Relaxed structures from a DFT study of an O vacancy near the interface of amorphous Al2O3 on β-Ga2O3(-201)

They can include metastable forms and reference structures, such as a clean host or a free molecule. Learned potentials proposed many of the starting structures, and made any amorphous part.

A periodic cell (Al48Ga60O161), relaxed in r2SCAN:
269
Lattice="10.5862 0 0 0.3246 10.5813 0 0 0 25.3893" pbc="T T T"
Al 0.442 9.935 0.024
Ga 5.948 8.655 0.138
Ga 3.626 6.674 0.189
Ga 9.819 2.249 0.333
Ga 7.779 0.141 0.403
Ga 1.637 4.227 0.444
O 3.328 4.866 0.849
O 5.374 6.934 0.822
O 7.569 9.077 1.046
O 0.896 2.678 1.093
O 0.436 5.547 1.055
O 8.465 6.178 1.145
O 4.752 9.946 1.103
O 9.549 0.473 1.174
O 3.815 1.87 1.196
O 8.545 3.387 1.234
O 6.597 1.432 1.289
O 6.018 4.075 1.308
O 2.575 7.711 1.262
O 10.47 8.5 1.306
O 1.82 10.436 1.312
Ga 4.237 3.594 1.923
Ga 8.649 7.977 2.149
Ga 1.988 1.571 2.227
Ga 1.029 7.177 2.243
Ga 3.182 9.267 2.173
Ga 6.046 5.927 2.309
Ga 5.032 0.746 2.42
Ga 7.16 2.898 2.532
Ga 9.228 5 2.468
Ga 10.784 10.088 2.623
O 2.696 3.22 3.098
O 7.061 7.36 3.17
O 3.277 0.4 3.294
O 9.866 6.715 3.272
O 5.408 2.521 3.357
O 7.567 4.631 3.397
O 2.102 6.047 3.419
O 4.234 8.219 3.437
O 1.455 8.838 3.399
O 9.209 9.426 3.446
O 0.567 1.07 3.484
O 10.435 3.939 3.473
O 6.424 10.261 3.535
O 8.286 1.774 3.58
Ga 3.914 6.393 3.878
Ga 1.594 4.392 4.011
Ga 5.936 8.549 4.039
Ga 9.967 2.281 4.139
Ga 7.776 0.096 4.154
Ga 9.732 6.884 5.135
Ga 3.172 0.507 5.155
Ga 5.35 2.616 5.224
Ga 1.372 8.94 5.238
Ga 7.556 4.741 5.262
O 4.871 0.93 5.733
O 9.265 5.192 5.717
O 0.831 7.271 5.735
O 7.055 3.048 5.753
O 3.046 9.428 5.761
O 4.207 3.837 5.929
O 1.464 4.47 5.891
O 3.662 6.594 5.858
O 5.847 8.701 5.917
O 7.675 0.25 5.997
O 2.043 1.708 5.951
O 9.854 2.387 5.985
O 6.402 5.948 5.96
O 8.587 8.047 5.958
O 10.779 10.153 5.976
Ga 4.828 5.383 6.942
Ga 1.901 6.225 6.922
Ga 4.083 8.33 6.934
Ga 0.491 1.122 6.974
Ga 8.093 2.008 7.022
Ga 2.659 3.246 6.956
Ga 10.284 4.135 6.983
Ga 7.04 7.48 6.975
Ga 9.224 9.577 6.987
Ga 6.239 10.464 6.99
O 9.309 0.772 8.002
O 6.53 1.432 8.012
O 0.907 2.894 7.984
O 8.714 3.567 8.001
O 3.085 5.006 7.973
O 0.349 5.651 7.99
O 5.272 7.115 7.983
O 2.516 7.763 7.955
O 7.452 9.223 7.998
O 4.7 9.871 7.991
O 1.528 0.058 8.214
O 3.708 2.182 8.194
O 5.878 4.31 8.203
O 8.083 6.41 8.216
O 10.262 8.514 8.22
Ga 3.228 0.497 8.757
Ga 5.386 2.639 8.788
Ga 7.561 4.752 8.805
Ga 9.78 6.834 8.789
Ga 1.377 8.95 8.768
Ga 0.785 3.041 9.847
Ga 2.97 5.151 9.844
Ga 5.165 7.251 9.847
Ga 9.193 0.906 9.862
Ga 7.345 9.359 9.861
O 0.305 1.355 10.404
O 2.486 3.466 10.396
O 4.663 5.58 10.427
O 6.859 7.678 10.423
O 9.037 9.804 10.415
O 3.117 0.637 10.62
O 8.033 2.111 10.625
O 10.209 4.238 10.618
O 4 8.438 10.615
O 1.253 9.088 10.629
O 6.183 10.57 10.609
O 5.287 2.769 10.651
O 7.463 4.889 10.67
O 1.821 6.338 10.653
O 9.664 6.985 10.656
Ga 1.352 0.278 11.623
Ga 6.478 1.526 11.642
Ga 4.638 9.982 11.621
Ga 3.527 2.409 11.657
Ga 8.663 3.654 11.652
Ga 5.692 4.529 11.705
Ga 0.256 5.762 11.678
Ga 7.887 6.629 11.709
Ga 2.451 7.87 11.658
Ga 10.084 8.733 11.662
O 1.983 1.807 12.635
O 10.704 10.286 12.627
O 4.731 1.172 12.71
O 6.927 3.296 12.732
O 4.124 3.954 12.664
O 6.318 6.066 12.703
O 8.525 8.173 12.663
O 2.875 9.611 12.664
O 7.517 0.448 12.834
O 9.71 2.582 12.83
O 1.295 4.679 12.847
O 9.116 5.413 12.769
O 0.686 7.535 12.78
O 5.679 8.912 12.83
O 3.458 6.845 12.945
Ga 9.216 0.902 13.347
Ga 0.82 3 13.389
Ga 7.364 9.352 13.412
Ga 2.963 5.149 13.454
Ga 5.156 7.272 13.466
Al 2.797 9.737 14.434
Al 4.671 1.214 14.514
Al 6.887 3.384 14.53
Al 9.142 5.495 14.594
Al 0.569 7.644 14.596
O 4.455 10.156 14.94
O 6.3 1.763 14.998
O 1.301 0.25 15.145
O 8.545 3.873 15.077
O 0.193 5.975 15.111
O 9.088 0.988 15.185
O 0.742 2.919 15.218
O 5.669 4.534 15.206
O 2.172 8.239 15.157
O 2.882 5.049 15.264
O 8.017 6.68 15.311
O 5.335 7.377 15.312
O 7.266 9.496 15.253
O 3.53 2.312 15.355
O 9.993 8.758 15.392
Al 6.437 6.075 15.919
Al 1.862 1.719 16.01
Al 7.311 0.675 16.111
Al 4.068 3.9 16.098
Al 9.647 2.733 16.212
Al 5.565 9.06 16.166
Al 10.504 10.357 16.172
Al 1.365 5.16 16.444
Al 8.467 8.299 16.422
Al 2.351 8.316 16.965
O 5.654 0.135 17.066
O 0.116 1.379 17.123
O 7.979 2.248 17.079
O 10.486 4.178 17.183
O 8.733 10.201 17.228
O 1.513 6.787 17.339
O 6.755 8.082 17.334
O 3.958 9.058 17.263
O 2.658 4.179 17.434
O 6.936 5.248 17.392
O 1.045 9.46 17.452
O 2.613 1.042 17.552
O 5.101 3.514 17.663
O 9.319 7.192 17.698
Al 4.106 0.153 17.929
Al 6.98 3.406 18.093
Al 1.083 0.43 18.287
Al 8.217 5.945 18.357
Al 3.822 4.115 18.726
Al 0.336 7.425 18.681
Al 7.803 0.555 18.809
Al 10.229 4.106 18.917
O 8.475 4.258 18.984
Al 6.64 8.277 19.108
O 6.63 1.927 19.186
O 10.723 5.747 19.552
O 2.12 7.91 19.616
O 4.383 0.453 19.684
O 4.193 5.559 19.668
O 7.493 6.809 19.716
O 4.937 8.344 19.714
O 7.556 9.642 19.695
O 9.157 0.697 19.88
O 0.479 2.878 19.861
O 10.309 8.586 19.917
O 1.179 0.175 19.958
O 3.509 2.949 20.019
Al 3.623 7.176 20.112
Al 5.234 2.079 20.316
Al 1.953 3.067 20.826
Al 1.241 9.103 20.846
Al 4.422 9.713 20.799
Al 10.536 1.278 20.903
Al 9.063 9.61 20.857
O 5.845 3.727 21.01
Al 0.348 5.824 21.299
Al 5.043 5.299 21.353
Al 8 6.497 21.389
O 1.681 4.657 21.682
O 9.263 5.247 21.837
O 4.1 6.865 21.802
O 2.924 9.43 21.77
O 8.642 8.038 21.922
O 10.605 10.243 21.916
O 5.411 1.499 22.023
O 1.579 1.826 21.963
O 0.926 7.334 21.982
O 6.422 6.247 22.075
O 5.554 9.325 22.091
O 9.504 2.218 22.242
O 8.151 10.556 22.299
Al 6.176 0.074 22.749
Al 5.655 3.161 22.818
O 4.314 4.418 22.799
Al 5.494 7.646 22.826
Al 8.927 3.754 22.908
Al 9.26 0.643 23.211
Al 2.664 4.749 23.183
O 7.243 3.756 23.545
Al 3.115 9.425 23.558
Al 1.739 1.713 23.687
Al 0.996 7.388 23.713
Al 8.625 8.28 23.673
O 6.915 7.95 24.01
O 3.083 0.545 24.093
O 2.079 3.398 24.174
O 2.214 6.147 24.196
O 9.889 7.047 24.21
O 4.276 8.169 24.19
O 1.534 8.966 24.256
O 0.236 1.018 24.359
O 9.81 4.153 24.418
O 9.403 9.717 24.397
O 5.347 2.463 24.478
O 6.225 10.501 24.507
O 8.245 1.638 24.649
Al 4.531 0.986 25.128
Al 6.924 2.945 25.225
Al 9.632 5.684 25.291

A periodic cell (Al48Ga60O161, charge +2), relaxed in r2SCAN:
269
Lattice="10.5862 0 0 0.3246 10.5813 0 0 0 25.3893" pbc="T T T"
Ga 6.007 8.663 0.091
Ga 3.685 6.651 0.182
Ga 9.895 2.24 0.321
Ga 7.856 0.117 0.403
Ga 1.714 4.203 0.436
O 5.453 6.908 0.8
O 3.397 4.854 0.902
O 0.984 2.654 1.107
O 0.416 5.486 1.062
O 8.437 6.087 1.086
O 7.629 9.058 1.051
O 4.812 9.926 1.081
O 9.618 0.447 1.179
O 3.874 1.826 1.19
O 6.128 4.077 1.225
O 2.606 7.683 1.247
O 6.666 1.437 1.285
O 10.511 8.486 1.34
O 1.857 10.393 1.335
O 8.747 3.373 1.36
Ga 6.681 5.897 1.766
Ga 4.322 3.53 1.87
Ga 1.017 7.107 2.14
Ga 3.269 9.272 2.061
Ga 8.714 8.053 2.228
Ga 2.058 1.568 2.254
Ga 5.104 0.724 2.433
Ga 7.279 2.862 2.534
Ga 9.4 4.897 2.489
Ga 10.873 10.07 2.607
O 2.804 3.206 3.118
O 7.104 7.298 3.093
O 9.865 6.688 3.232
O 3.335 0.374 3.278
O 5.474 2.562 3.312
O 7.628 4.639 3.334
O 4.293 8.163 3.339
O 2.069 6.022 3.373
O 0.648 1.01 3.518
O 10.567 3.879 3.538
O 1.58 8.708 3.501
O 9.312 9.424 3.495
O 6.49 10.182 3.502
O 8.359 1.727 3.598
Ga 5.979 8.448 4.027
Ga 1.72 4.351 4.076
Ga 7.81 0.069 4.188
Ga 10.04 2.231 4.181
Ga 3.013 7.291 4.285
Ga 3.153 0.517 5.149
Ga 9.736 6.905 5.125
Ga 5.334 2.661 5.205
Ga 7.534 4.789 5.214
Ga 1.224 9.089 5.335
O 4.863 0.958 5.669
O 7.05 3.087 5.702
O 9.252 5.22 5.676
O 0.868 7.312 5.692
O 3.016 9.38 5.684
O 2.026 1.727 5.947
O 4.184 3.894 5.894
O 1.478 4.517 5.922
O 6.346 5.986 5.894
O 3.545 6.714 5.946
O 8.576 8.081 5.926
O 5.816 8.705 5.887
O 7.636 0.279 6.005
O 9.844 2.428 6.004
O 10.667 10.281 5.987
Ga 4.82 5.402 6.95
Ga 0.454 1.206 7.043
Ga 8.059 2.062 7.028
Ga 2.648 3.282 6.971
Ga 10.252 4.173 6.981
Ga 1.854 6.272 7.046
Ga 7.009 7.506 6.955
Ga 4.042 8.383 7.04
Ga 9.148 9.629 7.043
Ga 6.212 10.509 6.968
O 9.266 0.819 8.025
O 6.491 1.477 7.977
O 0.891 2.939 7.995
O 8.686 3.615 7.982
O 3.083 5.048 7.99
O 0.29 5.699 7.981
O 5.243 7.135 7.981
O 2.463 7.83 8.013
O 7.408 9.248 7.991
O 4.66 9.94 7.951
O 1.516 0.076 8.174
O 3.7 2.213 8.171
O 5.871 4.331 8.177
O 8.052 6.436 8.177
O 10.243 8.54 8.179
Ga 3.195 0.55 8.777
Ga 5.368 2.672 8.805
Ga 7.54 4.786 8.818
Ga 9.725 6.881 8.806
Ga 1.32 9.011 8.821
Ga 9.169 0.935 9.896
Ga 0.77 3.064 9.878
Ga 2.97 5.163 9.884
Ga 5.159 7.261 9.873
Ga 7.325 9.382 9.877
O 0.302 1.361 10.384
O 2.484 3.47 10.386
O 4.671 5.585 10.421
O 6.86 7.689 10.404
O 9.031 9.812 10.393
O 5.834 0.017 10.591
O 3.097 0.656 10.621
O 8.006 2.146 10.619
O 10.189 4.267 10.611
O 1.806 6.361 10.645
O 3.984 8.461 10.6
O 5.271 2.79 10.653
O 7.451 4.914 10.67
O 9.647 7.012 10.656
O 1.227 9.117 10.654
Ga 4.623 10 11.627
Ga 1.333 0.301 11.652
Ga 6.46 1.548 11.651
Ga 3.515 2.428 11.676
Ga 8.648 3.681 11.664
Ga 5.683 4.545 11.728
Ga 0.243 5.785 11.686
Ga 7.873 6.648 11.725
Ga 2.44 7.887 11.666
Ga 10.064 8.756 11.688
O 1.966 1.83 12.634
O 10.682 10.311 12.629
O 4.718 1.184 12.708
O 6.915 3.313 12.734
O 4.108 3.975 12.662
O 6.305 6.088 12.701
O 8.507 8.194 12.661
O 2.865 9.626 12.664
O 7.508 0.459 12.816
O 9.705 2.593 12.813
O 1.29 4.691 12.833
O 9.106 5.429 12.766
O 0.673 7.547 12.779
O 5.672 8.921 12.813
O 3.453 6.855 12.933
Ga 9.197 0.925 13.358
Ga 0.805 3.022 13.399
Ga 7.347 9.371 13.419
Ga 2.949 5.167 13.464
Ga 5.144 7.29 13.475
Al 2.795 9.739 14.44
Al 4.668 1.216 14.52
Al 6.883 3.389 14.54
Al 9.138 5.498 14.599
Al 0.567 7.643 14.603
O 4.456 10.155 14.937
O 6.299 1.762 14.992
O 1.298 0.253 15.142
O 8.546 3.874 15.068
O 0.192 5.973 15.107
O 9.084 0.99 15.189
O 0.736 2.924 15.22
O 5.662 4.54 15.206
O 2.174 8.236 15.152
O 3.526 2.316 15.349
O 2.876 5.052 15.268
O 8.013 6.684 15.31
O 5.33 7.382 15.314
O 7.263 9.5 15.254
O 9.991 8.759 15.391
Al 6.434 6.08 15.924
Al 1.861 1.723 16.008
Al 7.308 0.677 16.116
Al 4.068 3.9 16.094
Al 9.642 2.732 16.212
Al 5.566 9.06 16.168
Al 10.505 10.356 16.169
Al 1.362 5.154 16.444
Al 8.468 8.292 16.417
Al 2.356 8.308 16.96
O 5.656 0.133 17.066
O 0.116 1.375 17.125
O 7.978 2.251 17.069
O 10.48 4.176 17.183
O 8.73 10.198 17.233
O 1.516 6.78 17.339
O 6.757 8.071 17.328
O 3.962 9.053 17.267
O 2.657 4.17 17.434
O 6.941 5.236 17.385
O 1.05 9.452 17.448
O 2.619 1.043 17.547
O 5.106 3.5 17.661
O 9.322 7.183 17.696
Al 4.106 0.15 17.92
Al 6.981 3.396 18.087
Al 1.094 0.421 18.273
Al 8.226 5.926 18.346
Al 3.826 4.098 18.719
Al 0.337 7.404 18.669
Al 7.804 0.529 18.81
Al 10.226 4.086 18.913
O 8.474 4.244 18.992
Al 6.647 8.252 19.1
O 6.641 1.906 19.181
O 10.725 5.727 19.551
O 2.134 7.891 19.624
O 4.39 0.431 19.68
O 4.202 5.534 19.676
O 7.499 6.786 19.711
O 4.952 8.313 19.724
O 7.558 9.616 19.708
O 1.188 0.162 19.947
O 9.155 0.661 19.892
O 0.476 2.856 19.864
O 10.327 8.561 19.917
O 3.521 2.928 20.014
Al 3.632 7.151 20.112
Al 5.239 2.05 20.294
Al 1.962 3.041 20.807
Al 1.262 9.09 20.82
Al 9.08 9.574 20.837
Al 4.435 9.687 20.785
Al 10.547 1.253 20.88
O 5.854 3.698 21.006
Al 5.059 5.274 21.34
Al 0.361 5.794 21.29
Al 8.016 6.459 21.37
O 1.692 4.626 21.68
O 9.277 5.21 21.849
O 4.11 6.838 21.813
O 2.936 9.405 21.76
O 8.675 7.993 21.912
O 10.634 10.213 21.918
O 5.432 1.464 22.011
O 1.602 1.806 21.957
O 0.947 7.287 21.998
O 6.442 6.213 22.076
O 5.548 9.297 22.108
O 9.517 2.173 22.238
O 8.178 10.494 22.326
Al 6.196 0.041 22.728
Al 5.656 3.131 22.782
O 4.339 4.402 22.806
Al 5.515 7.607 22.807
Al 8.934 3.707 22.878
Al 9.301 0.602 23.185
Al 2.685 4.727 23.161
O 7.25 3.698 23.535
Al 3.14 9.38 23.532
Al 8.661 8.265 23.646
Al 1.778 1.689 23.667
Al 1.022 7.348 23.716
O 6.954 7.921 24.003
O 3.097 0.496 24.096
O 2.126 3.372 24.178
O 2.225 6.089 24.242
O 9.914 7.018 24.239
O 4.304 8.127 24.208
O 1.566 8.926 24.266
O 0.277 1.001 24.365
O 9.823 4.074 24.409
O 9.446 9.694 24.408
O 5.327 2.421 24.455
O 6.264 10.478 24.503
O 8.288 1.629 24.68
Al 4.542 0.936 25.101
Al 6.906 2.845 25.156
Al 9.639 5.608 25.242
Al 0.485 9.93 25.381

A periodic cell (Al48Ga60O161, charge +1, net moment 1 μB), relaxed in r2SCAN:
269
Lattice="10.5862 0 0 0.3246 10.5813 0 0 0 25.3893" pbc="T T T"
Al 0.479 9.928 0.001
Ga 6.006 8.662 0.095
Ga 3.693 6.652 0.187
Ga 9.91 2.237 0.339
Ga 7.859 0.114 0.415
Ga 1.724 4.208 0.431
O 3.406 4.854 0.837
O 5.463 6.92 0.774
O 7.634 9.044 1.037
O 1.021 2.647 1.091
O 6.275 3.972 1.1
O 0.42 5.495 1.055
O 8.411 6.094 1.137
O 4.801 9.942 1.075
O 9.624 0.442 1.176
O 3.913 1.881 1.219
O 6.678 1.384 1.281
O 2.615 7.686 1.254
O 10.514 8.485 1.328
O 1.861 10.399 1.328
O 8.877 3.355 1.448
Ga 6.584 5.846 1.867
Ga 4.384 3.655 1.968
Ga 1.021 7.116 2.141
Ga 3.266 9.285 2.067
Ga 8.703 8.018 2.215
Ga 2.099 1.589 2.253
Ga 5.119 0.752 2.43
Ga 7.317 2.85 2.476
Ga 9.415 4.901 2.511
Ga 10.882 10.07 2.612
O 7.132 7.31 3.143
O 2.814 3.192 3.16
O 9.892 6.689 3.244
O 3.344 0.374 3.281
O 5.536 2.526 3.324
O 7.657 4.609 3.349
O 4.314 8.188 3.342
O 2.071 6.008 3.369
O 0.661 1.016 3.512
O 1.587 8.714 3.484
O 9.317 9.416 3.485
O 6.489 10.191 3.514
O 8.365 1.724 3.607
O 10.586 3.896 3.583
Ga 6.003 8.462 4.034
Ga 1.734 4.339 4.094
Ga 7.819 0.067 4.175
Ga 10.046 2.235 4.165
Ga 3.112 7.199 4.241
Ga 3.17 0.522 5.143
Ga 9.746 6.902 5.125
Ga 5.361 2.659 5.191
Ga 7.543 4.781 5.207
Ga 1.264 9.062 5.313
O 4.871 0.966 5.695
O 7.061 3.091 5.743
O 9.254 5.225 5.705
O 0.87 7.305 5.712
O 3.035 9.397 5.706
O 4.207 3.878 5.918
O 1.497 4.521 5.944
O 6.368 5.977 5.92
O 3.566 6.705 5.945
O 8.591 8.074 5.942
O 5.826 8.706 5.902
O 7.654 0.27 6.005
O 2.044 1.725 5.959
O 9.86 2.418 6.004
O 10.704 10.253 5.994
Ga 0.472 1.194 7.027
Ga 8.079 2.052 7.024
Ga 2.667 3.276 6.976
Ga 10.267 4.166 6.98
Ga 4.839 5.393 6.953
Ga 1.863 6.266 7.042
Ga 7.024 7.501 6.958
Ga 4.059 8.386 7.031
Ga 9.171 9.62 7.029
Ga 6.228 10.504 6.967
O 9.285 0.808 8.023
O 6.516 1.462 7.997
O 0.905 2.931 7.999
O 8.712 3.6 8.004
O 3.099 5.049 7.998
O 0.308 5.688 8.002
O 5.251 7.133 7.987
O 2.481 7.823 8.016
O 7.424 9.243 7.995
O 4.682 9.931 7.973
O 1.524 0.08 8.193
O 3.71 2.214 8.194
O 5.881 4.331 8.202
O 8.059 6.436 8.199
O 10.249 8.539 8.198
Ga 3.209 0.544 8.776
Ga 5.388 2.662 8.802
Ga 7.559 4.777 8.816
Ga 9.739 6.876 8.805
Ga 1.335 9.005 8.812
Ga 9.175 0.933 9.886
Ga 0.774 3.062 9.87
Ga 2.976 5.162 9.881
Ga 5.163 7.26 9.868
Ga 7.33 9.381 9.87
O 0.301 1.365 10.397
O 2.483 3.474 10.399
O 4.67 5.59 10.437
O 6.859 7.693 10.417
O 9.031 9.816 10.405
O 5.84 0.012 10.6
O 3.102 0.654 10.626
O 8.014 2.139 10.626
O 10.197 4.262 10.62
O 3.99 8.457 10.608
O 5.277 2.787 10.657
O 7.458 4.911 10.674
O 1.812 6.357 10.653
O 9.652 7.01 10.661
O 1.232 9.114 10.652
Ga 1.336 0.299 11.646
Ga 4.626 9.998 11.627
Ga 6.464 1.545 11.65
Ga 3.519 2.425 11.672
Ga 8.653 3.677 11.663
Ga 5.688 4.541 11.724
Ga 0.247 5.783 11.685
Ga 7.877 6.646 11.721
Ga 2.443 7.886 11.665
Ga 10.067 8.753 11.682
O 1.971 1.826 12.64
O 10.687 10.306 12.633
O 4.719 1.181 12.71
O 6.917 3.31 12.737
O 4.114 3.97 12.667
O 6.311 6.083 12.706
O 8.512 8.189 12.666
O 2.865 9.624 12.665
O 7.508 0.458 12.823
O 9.705 2.593 12.821
O 1.29 4.692 12.84
O 9.108 5.428 12.768
O 0.674 7.547 12.781
O 5.672 8.921 12.821
O 3.453 6.857 12.939
Ga 9.2 0.921 13.354
Ga 0.808 3.02 13.395
Ga 7.351 9.368 13.416
Ga 2.953 5.165 13.46
Ga 5.147 7.286 13.47
Al 2.787 9.739 14.438
Al 4.662 1.214 14.518
Al 6.88 3.387 14.539
Al 9.133 5.5 14.596
Al 0.559 7.645 14.6
O 4.447 10.155 14.935
O 6.292 1.762 14.991
O 1.29 0.255 15.14
O 8.542 3.878 15.066
O 0.185 5.975 15.108
O 9.079 0.989 15.186
O 0.732 2.928 15.22
O 5.659 4.538 15.205
O 2.164 8.238 15.152
O 3.519 2.314 15.347
O 2.874 5.055 15.265
O 8.007 6.684 15.309
O 5.326 7.38 15.311
O 7.26 9.497 15.253
O 9.983 8.759 15.391
Al 6.428 6.078 15.922
Al 1.852 1.724 16.006
Al 7.3 0.68 16.115
Al 4.061 3.9 16.091
Al 9.635 2.736 16.209
Al 5.56 9.057 16.162
Al 10.498 10.358 16.167
Al 1.354 5.153 16.441
Al 8.459 8.293 16.418
Al 2.343 8.308 16.959
O 5.642 0.131 17.054
O 0.106 1.378 17.122
O 7.969 2.262 17.055
O 10.471 4.178 17.182
O 8.72 10.203 17.233
O 1.505 6.78 17.336
O 6.748 8.075 17.329
O 3.95 9.048 17.256
O 2.644 4.164 17.425
O 6.932 5.24 17.387
O 1.04 9.456 17.445
O 2.606 1.039 17.541
O 5.094 3.503 17.657
O 9.312 7.185 17.694
Al 4.091 0.141 17.907
Al 6.973 3.396 18.084
Al 1.08 0.424 18.276
Al 8.217 5.928 18.35
Al 3.81 4.099 18.714
Al 0.327 7.407 18.674
Al 7.797 0.521 18.815
Al 10.216 4.088 18.913
O 8.463 4.242 18.987
Al 6.633 8.254 19.102
O 6.63 1.896 19.159
O 10.71 5.731 19.547
O 2.114 7.892 19.617
O 4.371 0.425 19.659
O 4.179 5.541 19.657
O 7.489 6.79 19.711
O 4.933 8.317 19.71
O 7.548 9.615 19.707
O 1.175 0.159 19.946
O 9.148 0.666 19.889
O 0.465 2.856 19.857
O 10.31 8.567 19.914
O 3.494 2.919 19.992
Al 3.615 7.156 20.106
Al 5.217 2.041 20.261
Al 1.947 3.045 20.808
Al 1.244 9.088 20.83
Al 4.424 9.692 20.783
Al 10.538 1.253 20.887
Al 9.067 9.58 20.85
O 5.82 3.695 20.956
Al 5.041 5.275 21.324
Al 0.343 5.802 21.29
Al 8.001 6.469 21.377
O 1.676 4.636 21.665
O 9.261 5.216 21.836
O 4.097 6.837 21.798
O 2.925 9.408 21.758
O 8.662 8.003 21.915
O 10.619 10.216 21.917
O 5.41 1.446 21.962
O 1.592 1.803 21.95
O 0.921 7.301 21.994
O 6.423 6.211 22.066
O 5.549 9.292 22.084
O 9.517 2.18 22.233
O 8.163 10.518 22.319
Al 6.177 0.043 22.727
Al 5.621 3.109 22.735
O 4.311 4.387 22.765
Al 5.498 7.612 22.808
Al 8.916 3.71 22.873
Al 9.285 0.615 23.196
Al 2.667 4.738 23.154
O 7.217 3.663 23.457
Al 3.122 9.384 23.538
Al 1.765 1.695 23.667
Al 0.998 7.347 23.72
Al 8.648 8.264 23.658
O 6.94 7.925 23.985
O 3.076 0.5 24.103
O 2.09 3.383 24.151
O 2.21 6.104 24.215
O 9.889 7.016 24.245
O 4.286 8.133 24.186
O 1.546 8.928 24.26
O 0.264 1.005 24.359
O 5.295 2.385 24.392
O 9.767 4.098 24.41
O 9.434 9.701 24.402
O 6.239 10.469 24.493
O 8.285 1.646 24.687
Al 4.522 0.937 25.126
Al 6.86 2.837 25.088
Al 9.603 5.616 25.277
